Relaxed structures: P-3m1 BaMg2Sb2(0001) on P4mm BaTiO3(100)

5 cells of BaMg2Sb2(0001) on 6 of BaTiO3(100), with [1-100] along [010]; the film is strained by +1.5% and −3.9% in the plane and +1.0% along its normal. The learned potential PET-MAD placed the film on the substrate, for up to three pairs of terminations. DFT then relaxed up to 6 Å on each side of the interface, with the rest of the substrate held and the rest of the film rigid, and the same atoms of each slab alone.

The interface (45 Ba, 30 Mg, 90 O, 30 Sb and 30 Ti atoms), relaxed in r2SCAN+rVV10:
225
Lattice="-7.9523 0 0 -3.9762 -12.1137 0 0 0 56" pbc="T T F"
Ba -11.919 -12.093 6.92
Ba -7.943 -12.093 6.92
O -9.947 -10.146 6.875
O -5.971 -10.146 6.875
Ba -7.943 -8.055 6.92
Ba -3.966 -8.055 6.92
O -9.947 -6.108 6.875
O -5.971 -6.108 6.875
Ba -7.943 -4.018 6.92
Ba -3.966 -4.018 6.92
O -5.971 -2.07 6.875
O -1.995 -2.07 6.875
O -7.961 -10.134 8.786
O -3.985 -10.134 8.786
Ti -9.925 -10.039 8.768
Ti -5.949 -10.039 8.768
O -9.943 -8.145 8.778
O -5.966 -8.145 8.778
O -7.961 -6.096 8.786
O -3.985 -6.096 8.786
Ti -5.949 -6.001 8.768
Ti -1.972 -6.001 8.768
O -5.966 -4.107 8.778
O -1.99 -4.107 8.778
O -7.961 -2.058 8.786
O -3.985 -2.058 8.786
Ti -5.949 -1.964 8.768
Ti -1.972 -1.964 8.768
O -5.966 -0.069 8.778
O -1.99 -0.069 8.778
Ba -7.949 -12.1 10.825
Ba -3.973 -12.1 10.825
O -9.943 -10.141 10.815
O -5.966 -10.141 10.815
Ba -7.949 -8.062 10.825
Ba -3.973 -8.062 10.825
O -9.943 -6.103 10.815
O -5.967 -6.103 10.815
Ba -7.949 -4.024 10.825
Ba -3.973 -4.024 10.825
O -5.966 -2.065 10.815
O -1.99 -2.065 10.815
O -7.952 -10.139 12.786
O -3.976 -10.139 12.786
Ti -9.94 -10.026 12.786
Ti -5.964 -10.026 12.786
O -9.94 -8.161 12.786
O -5.964 -8.161 12.786
O -7.952 -6.101 12.786
O -3.976 -6.101 12.786
Ti -5.964 -5.989 12.786
Ti -1.988 -5.989 12.786
O -5.964 -4.123 12.786
O -1.988 -4.123 12.786
O -7.952 -2.063 12.786
O -3.976 -2.063 12.786
Ti -5.964 -1.951 12.786
Ti -1.988 -1.951 12.786
O -5.964 -0.085 12.786
O -1.988 -0.085 12.786
Ba -7.952 -12.101 14.774
Ba -3.976 -12.101 14.774
O -9.94 -10.139 14.774
O -5.964 -10.139 14.774
Ba -7.952 -8.063 14.774
Ba -3.976 -8.063 14.774
O -9.94 -6.101 14.774
O -5.964 -6.101 14.774
Ba -7.952 -4.025 14.774
Ba -3.976 -4.025 14.774
O -5.964 -2.063 14.774
O -1.988 -2.063 14.774
O -7.952 -10.139 16.762
O -3.976 -10.139 16.762
Ti -9.94 -10.026 16.762
Ti -5.964 -10.026 16.762
O -9.94 -8.161 16.762
O -5.964 -8.161 16.762
O -7.952 -6.101 16.762
O -3.976 -6.101 16.762
Ti -5.964 -5.989 16.762
Ti -1.988 -5.989 16.762
O -5.964 -4.123 16.762
O -1.988 -4.123 16.762
O -7.952 -2.063 16.762
O -3.976 -2.063 16.762
Ti -5.964 -1.951 16.762
Ti -1.988 -1.951 16.762
O -5.964 -0.085 16.762
O -1.988 -0.085 16.762
Ba -7.952 -12.101 18.75
Ba -3.976 -12.101 18.75
O -9.94 -10.139 18.75
O -5.964 -10.139 18.75
Ba -7.952 -8.063 18.75
Ba -3.976 -8.063 18.75
O -9.94 -6.101 18.75
O -5.964 -6.101 18.75
Ba -7.952 -4.025 18.75
Ba -3.976 -4.025 18.75
O -5.964 -2.063 18.75
O -1.988 -2.063 18.75
O -7.936 -10.148 20.745
O -3.941 -10.134 20.734
Ti -9.962 -10.012 20.725
Ti -6.011 -10.018 20.698
O -9.911 -8.178 20.737
O -5.968 -8.17 20.733
O -3.958 -6.104 20.738
Ti -5.995 -5.991 20.735
Ti -2.015 -5.956 20.748
O -5.948 -4.129 20.742
O -1.983 -4.121 20.738
O -7.916 -2.07 20.746
O -3.962 -2.069 20.744
Ti -5.995 -1.967 20.728
Ti -2.038 -1.94 20.72
O -5.947 -0.106 20.742
O -1.984 -0.092 20.721
O -7.929 -6.094 20.753
Ba -11.873 -12.11 22.666
O -5.964 -10.178 22.667
Ba -3.925 -8.06 22.683
O -5.963 -6.128 22.732
O -2.008 -6.098 22.723
O -2.01 -2.08 22.682
Ba -8.033 -12.093 22.765
O -9.936 -10.128 22.795
Ba -7.989 -8.034 22.806
Ba -7.901 -4.017 22.756
Ba -4.009 -4.017 22.78
O -5.957 -2.1 22.798
O -2.062 -0.055 24.433
Ti -5.875 -10.076 24.519
O -5.872 -8.266 24.508
O -1.961 -4.008 24.576
Ti -1.916 -1.829 24.567
Ti -5.832 -6.145 24.69
Ti -1.924 -5.791 24.701
O -4.051 -10.388 24.811
Ti -9.909 -9.958 24.8
O -10.152 -8.165 24.838
O -3.993 -6.202 24.785
O -8.065 -6.06 24.792
O -8.036 -1.878 24.775
Ti -5.906 -1.942 24.813
O -7.97 -10.06 24.879
O -6.111 -4.334 24.887
O -4.009 -2.168 24.873
O -6.02 -0.129 24.86
Mg -7.688 -0.002 26.161
Mg -3.55 -7.609 26.391
Mg -7.562 -4.747 26.431
Mg -3.701 -2.787 26.794
Mg -7.675 -9.866 26.886
Sb -6.239 -7.325 27.488
Sb -2.258 -5.175 27.593
Sb -6.33 -2.435 27.622
Sb -2.259 -0.247 27.564
Sb -10.297 -9.961 27.683
Ba -5.007 -9.876 29.753
Ba -8.938 -7.47 29.785
Ba -4.987 -5.032 29.769
Ba -1.013 -2.635 29.773
Ba -4.968 -0.2 29.822
Sb -7.674 -9.889 31.996
Sb -3.698 -7.467 31.996
Sb -7.674 -5.044 31.996
Sb -3.698 -2.621 31.996
Sb -7.674 -0.198 31.996
Mg -10.357 -9.89 32.892
Mg -6.381 -7.467 32.892
Mg -2.405 -5.044 32.892
Mg -6.381 -2.622 32.892
Mg -2.405 -0.199 32.892
Mg -7.633 -9.89 34.899
Mg -3.657 -7.467 34.899
Mg -7.633 -5.045 34.899
Mg -3.657 -2.622 34.899
Mg -7.633 -0.199 34.899
Sb -10.318 -9.89 35.796
Sb -6.341 -7.467 35.796
Sb -2.365 -5.045 35.796
Sb -6.341 -2.622 35.796
Sb -2.365 -0.199 35.796
Ba -5.019 -9.89 38.01
Ba -8.996 -7.467 38.01
Ba -5.019 -5.045 38.01
Ba -1.043 -2.622 38.01
Ba -5.019 -0.199 38.01
Sb -7.674 -9.889 40.223
Sb -3.698 -7.467 40.223
Sb -7.674 -5.044 40.223
Sb -3.698 -2.621 40.223
Sb -7.674 -0.198 40.223
Mg -10.357 -9.89 41.119
Mg -6.381 -7.467 41.119
Mg -2.405 -5.044 41.119
Mg -6.381 -2.622 41.119
Mg -2.405 -0.199 41.119
Mg -7.633 -9.89 43.126
Mg -3.657 -7.467 43.126
Mg -7.633 -5.045 43.126
Mg -3.657 -2.622 43.126
Mg -7.633 -0.199 43.126
Sb -10.318 -9.89 44.023
Sb -6.341 -7.467 44.023
Sb -2.365 -5.045 44.023
Sb -6.341 -2.622 44.023
Sb -2.365 -0.199 44.023
Ba -5.05 -9.889 46.231
Ba -9.026 -7.467 46.231
Ba -5.05 -5.044 46.231
Ba -1.073 -2.621 46.231
Ba -5.05 -0.199 46.231
Sb -7.712 -9.895 48.555
Sb -3.736 -7.472 48.555
Sb -7.712 -5.049 48.555
Sb -3.736 -2.627 48.555
Sb -7.712 -0.204 48.555
Mg -10.407 -9.893 49.124
Mg -6.431 -7.47 49.124
Mg -2.455 -5.047 49.124
Mg -6.431 -2.624 49.124
Mg -2.455 -0.202 49.124

The strained slab of P-3m1 BaMg2Sb2(0001) alone (15 Ba, 30 Mg and 30 Sb atoms), relaxed in r2SCAN+rVV10:
75
Lattice="-7.9523 0 0 -3.9762 -12.1137 0 0 0 35.84" pbc="T T F"
Mg -7.6 -9.897 6.803
Mg -3.623 -7.472 6.804
Mg -7.601 -5.05 6.802
Mg -3.624 -2.63 6.803
Mg -7.601 -0.205 6.804
Sb -10.293 -9.897 7.385
Sb -6.317 -7.475 7.382
Sb -2.34 -5.052 7.385
Sb -6.317 -2.63 7.383
Sb -2.341 -0.206 7.384
Ba -4.999 -9.896 9.704
Ba -8.976 -7.472 9.704
Ba -5 -5.051 9.705
Ba -1.023 -2.627 9.704
Ba -5 -0.205 9.704
Sb -7.689 -9.896 11.91
Sb -3.712 -7.473 11.91
Sb -7.689 -5.051 11.91
Sb -3.712 -2.628 11.91
Sb -7.689 -0.205 11.91
Mg -10.372 -9.896 12.806
Mg -6.396 -7.474 12.806
Mg -2.42 -5.051 12.806
Mg -6.396 -2.628 12.806
Mg -2.42 -0.205 12.806
Mg -7.648 -9.897 14.813
Mg -3.672 -7.474 14.813
Mg -7.648 -5.051 14.813
Mg -3.672 -2.629 14.813
Mg -7.648 -0.206 14.813
Sb -10.332 -9.897 15.71
Sb -6.356 -7.474 15.71
Sb -2.38 -5.051 15.71
Sb -6.356 -2.628 15.71
Sb -2.38 -0.206 15.71
Ba -5.034 -9.897 17.924
Ba -9.01 -7.474 17.924
Ba -5.034 -5.051 17.924
Ba -1.058 -2.628 17.924
Ba -5.034 -0.206 17.924
Sb -7.689 -9.896 20.136
Sb -3.712 -7.473 20.136
Sb -7.689 -5.051 20.136
Sb -3.712 -2.628 20.136
Sb -7.689 -0.205 20.136
Mg -10.372 -9.896 21.033
Mg -6.396 -7.474 21.033
Mg -2.42 -5.051 21.033
Mg -6.396 -2.628 21.033
Mg -2.42 -0.205 21.033
Mg -7.648 -9.897 23.04
Mg -3.672 -7.474 23.04
Mg -7.648 -5.051 23.04
Mg -3.672 -2.629 23.04
Mg -7.648 -0.206 23.04
Sb -10.332 -9.897 23.936
Sb -6.356 -7.474 23.936
Sb -2.38 -5.051 23.936
Sb -6.356 -2.628 23.936
Sb -2.38 -0.206 23.936
Ba -5.064 -9.896 26.144
Ba -9.041 -7.473 26.144
Ba -5.064 -5.051 26.144
Ba -1.088 -2.628 26.144
Ba -5.064 -0.205 26.144
Sb -7.727 -9.902 28.469
Sb -3.751 -7.479 28.469
Sb -7.727 -5.056 28.469
Sb -3.751 -2.633 28.469
Sb -7.727 -0.21 28.469
Mg -10.422 -9.899 29.038
Mg -6.446 -7.477 29.038
Mg -2.47 -5.054 29.038
Mg -6.446 -2.631 29.038
Mg -2.47 -0.208 29.038

The interface (45 Ba, 30 Mg, 90 O, 30 Sb and 30 Ti atoms), relaxed in r2SCAN+rVV10:
225
Lattice="-7.9523 0 0 -3.9762 -12.1137 0 0 0 56" pbc="T T F"
O -7.856 -10.185 6.641
O -3.88 -10.185 6.641
O -7.856 -6.147 6.641
O -3.88 -6.147 6.641
O -7.856 -2.109 6.641
O -3.88 -2.109 6.641
O -9.894 -8.226 6.663
O -5.917 -8.226 6.663
O -5.917 -4.189 6.663
O -1.941 -4.189 6.663
O -5.917 -0.151 6.663
O -1.941 -0.151 6.663
Ti -10.016 -10.018 6.774
Ti -6.04 -10.018 6.774
Ti -6.04 -5.98 6.774
Ti -2.064 -5.98 6.774
Ti -6.04 -1.942 6.774
Ti -2.064 -1.942 6.774
Ba -7.971 -12.105 8.574
Ba -3.995 -12.105 8.574
Ba -7.971 -8.067 8.574
Ba -3.995 -8.067 8.574
Ba -7.971 -4.029 8.574
Ba -3.995 -4.029 8.574
O -9.918 -10.147 8.654
O -5.942 -10.147 8.654
O -9.918 -6.11 8.654
O -5.942 -6.11 8.654
O -5.942 -2.072 8.654
O -1.966 -2.072 8.654
O -7.904 -10.152 10.641
O -3.928 -10.152 10.641
O -9.921 -8.179 10.644
O -5.945 -8.179 10.644
O -7.904 -6.114 10.641
O -3.928 -6.114 10.641
O -5.945 -4.141 10.644
O -1.969 -4.141 10.644
O -7.904 -2.076 10.641
O -3.928 -2.076 10.641
O -5.945 -0.103 10.644
O -1.969 -0.103 10.644
Ti -10.009 -10.013 10.659
Ti -6.033 -10.013 10.659
Ti -6.033 -5.975 10.659
Ti -2.057 -5.975 10.659
Ti -6.033 -1.937 10.659
Ti -2.057 -1.937 10.659
Ba -7.952 -12.101 12.627
Ba -3.976 -12.101 12.627
O -9.94 -10.139 12.627
O -5.964 -10.139 12.627
Ba -7.952 -8.063 12.627
Ba -3.976 -8.063 12.627
O -9.94 -6.101 12.627
O -5.964 -6.101 12.627
Ba -7.952 -4.025 12.627
Ba -3.976 -4.025 12.627
O -5.964 -2.063 12.627
O -1.988 -2.063 12.627
O -7.952 -10.139 14.615
O -3.976 -10.139 14.615
Ti -9.94 -10.026 14.615
Ti -5.964 -10.026 14.615
O -9.94 -8.161 14.615
O -5.964 -8.161 14.615
O -7.952 -6.101 14.615
O -3.976 -6.101 14.615
Ti -5.964 -5.989 14.615
Ti -1.988 -5.989 14.615
O -5.964 -4.123 14.615
O -1.988 -4.123 14.615
O -7.952 -2.063 14.615
O -3.976 -2.063 14.615
Ti -5.964 -1.951 14.615
Ti -1.988 -1.951 14.615
O -5.964 -0.085 14.615
O -1.988 -0.085 14.615
Ba -7.952 -12.101 16.603
Ba -3.976 -12.101 16.603
O -9.94 -10.139 16.603
O -5.964 -10.139 16.603
Ba -7.952 -8.063 16.603
Ba -3.976 -8.063 16.603
O -9.94 -6.101 16.603
O -5.964 -6.101 16.603
Ba -7.952 -4.025 16.603
Ba -3.976 -4.025 16.603
O -5.964 -2.063 16.603
O -1.988 -2.063 16.603
O -7.952 -10.139 18.591
O -3.976 -10.139 18.591
Ti -9.94 -10.026 18.591
Ti -5.964 -10.026 18.591
O -9.94 -8.161 18.591
O -5.964 -8.161 18.591
O -7.952 -6.101 18.591
O -3.976 -6.101 18.591
Ti -5.964 -5.989 18.591
Ti -1.988 -5.989 18.591
O -5.964 -4.123 18.591
O -1.988 -4.123 18.591
O -7.952 -2.063 18.591
O -3.976 -2.063 18.591
Ti -5.964 -1.951 18.591
Ti -1.988 -1.951 18.591
O -5.964 -0.085 18.591
O -1.988 -0.085 18.591
O -5.963 -6.123 20.52
O -5.964 -2.064 20.518
Ba -11.912 -12.106 20.567
Ba -7.952 -12.103 20.568
O -9.951 -10.126 20.603
O -5.974 -10.149 20.601
Ba -7.948 -8.062 20.567
Ba -3.963 -8.066 20.572
O -2 -6.096 20.602
Ba -7.935 -4.028 20.551
Ba -3.973 -4.027 20.552
O -2 -2.06 20.6
O -5.954 -8.158 22.54
O -8.002 -6.072 22.533
O -5.939 -4.092 22.491
O -8.003 -2.067 22.538
O -5.954 -0.062 22.545
Ti -9.888 -10.078 22.618
O -7.986 -10.133 22.622
O -4.019 -10.143 22.628
Ti -5.913 -10.011 22.603
O -9.957 -8.182 22.649
O -3.956 -6.094 22.584
Ti -9.911 -5.978 22.584
Ti -5.907 -5.971 22.578
O -2.01 -4.108 22.646
O -3.957 -2.061 22.587
Ti -5.906 -1.994 22.585
Ti -1.953 -1.965 22.572
O -2 -0.078 22.629
Ba -7.931 -8 24.426
O -6.008 -6.075 24.373
O -6.006 -2.116 24.38
Ba -7.931 -0.074 24.432
Ba -3.962 -8.01 24.511
Ba -7.907 -4.035 24.467
Ba -3.953 -0.057 24.492
O -9.978 -10.28 24.638
O -6.019 -9.991 24.635
Ba -3.965 -4.021 24.579
O -9.909 -6.107 24.667
O -1.957 -2.024 24.676
Mg -10.033 -10.576 26.644
Mg -6.099 -9.69 26.623
Mg -9.861 -6.231 26.735
Mg -1.914 -1.845 26.735
Mg -5.812 -4.004 27.601
Sb -4.539 -6.481 27.735
Sb -4.548 -1.52 27.725
Sb -4.492 -11.497 27.811
Sb -8.473 -8.689 27.8
Sb -8.532 -4.032 27.908
Ba -7.247 -11.302 30.002
Ba -3.278 -8.854 29.984
Ba -7.19 -6.475 30.076
Ba -3.196 -4.021 30.09
Ba -7.193 -1.578 30.088
Sb -9.899 -11.291 32.256
Sb -5.923 -8.869 32.256
Sb -9.899 -6.446 32.256
Sb -5.923 -4.023 32.256
Sb -1.947 -1.6 32.256
Mg -4.63 -11.292 33.152
Mg -8.606 -8.869 33.152
Mg -4.63 -6.446 33.152
Mg -8.606 -4.024 33.152
Mg -4.63 -1.601 33.152
Mg -9.858 -11.292 35.159
Mg -5.882 -8.87 35.159
Mg -9.858 -6.447 35.159
Mg -5.882 -4.024 35.159
Mg -1.906 -1.601 35.159
Sb -4.59 -11.292 36.056
Sb -8.566 -8.869 36.056
Sb -4.59 -6.447 36.056
Sb -8.567 -4.024 36.056
Sb -4.59 -1.601 36.056
Ba -7.245 -11.292 38.271
Ba -3.268 -8.869 38.271
Ba -7.245 -6.447 38.271
Ba -3.268 -4.024 38.271
Ba -7.245 -1.601 38.271
Sb -9.899 -11.291 40.483
Sb -5.923 -8.869 40.483
Sb -9.899 -6.446 40.483
Sb -5.923 -4.023 40.483
Sb -1.947 -1.6 40.483
Mg -4.63 -11.292 41.379
Mg -8.606 -8.869 41.379
Mg -4.63 -6.446 41.379
Mg -8.606 -4.024 41.379
Mg -4.63 -1.601 41.379
Mg -9.858 -11.292 43.386
Mg -5.882 -8.87 43.386
Mg -9.858 -6.447 43.386
Mg -5.882 -4.024 43.386
Mg -1.906 -1.601 43.386
Sb -4.59 -11.292 44.283
Sb -8.566 -8.869 44.283
Sb -4.59 -6.447 44.283
Sb -8.567 -4.024 44.283
Sb -4.59 -1.601 44.283
Ba -7.275 -11.291 46.491
Ba -3.299 -8.869 46.491
Ba -7.275 -6.446 46.491
Ba -3.299 -4.023 46.491
Ba -7.275 -1.601 46.491
Sb -9.937 -11.297 48.815
Sb -5.961 -8.874 48.815
Sb -9.937 -6.451 48.815
Sb -5.961 -4.029 48.815
Sb -1.985 -1.606 48.815
Mg -4.68 -11.295 49.385
Mg -8.656 -8.872 49.385
Mg -4.68 -6.449 49.385
Mg -8.656 -4.026 49.385
Mg -4.68 -1.604 49.385
